Relaxed structures: La4N2O3

In La4N2O3, every N atom was replaced by As, Sb or Bi. Each began in the structure of La4N2O3, and the atoms and the lattice relaxed within its symmetry.

La4N2O3 (P-6m2), unstable to distortion according to a learned potential, relaxed in PBE (VASP):
{"group": "P-6m2", "cell": {"a": 7.312, "c": 3.56}, "sites": [["La", "1c", "1/3", "2/3", 0], ["La", "3k", 0.3212, 0.1606, 0.5], ["N", "1a", 0, 0, 0], ["N", "1e", "2/3", "1/3", 0], ["O", "3k", 0.2026, 0.4052, 0.5]]}

La4As2O3 (P-6m2), unstable to distortion according to a learned potential, relaxed in PBE (VASP):
{"group": "P-6m2", "cell": {"a": 7.65, "c": 4.08}, "sites": [["As", "1a", 0, 0, 0], ["As", "1e", "2/3", "1/3", 0], ["La", "1c", "1/3", "2/3", 0], ["La", "3k", 0.3203, 0.1601, 0.5], ["O", "3k", 0.2016, 0.4032, 0.5]]}

La4Sb2O3 (P-6m2), unstable to distortion according to a learned potential, relaxed in PBE (VASP):
{"group": "P-6m2", "cell": {"a": 7.649, "c": 4.487}, "sites": [["La", "1c", "1/3", "2/3", 0], ["La", "3k", 0.3209, 0.1604, 0.5], ["O", "3k", 0.1977, 0.3953, 0.5], ["Sb", "1a", 0, 0, 0], ["Sb", "1e", "2/3", "1/3", 0]]}

La4Bi2O3 (P-6m2), unstable to distortion according to a learned potential, relaxed in PBE (VASP):
{"group": "P-6m2", "cell": {"a": 7.601, "c": 4.676}, "sites": [["Bi", "1a", 0, 0, 0], ["Bi", "1e", "2/3", "1/3", 0], ["La", "1c", "1/3", "2/3", 0], ["La", "3k", 0.3212, 0.1606, 0.5], ["O", "3k", 0.1952, 0.3903, 0.5]]}
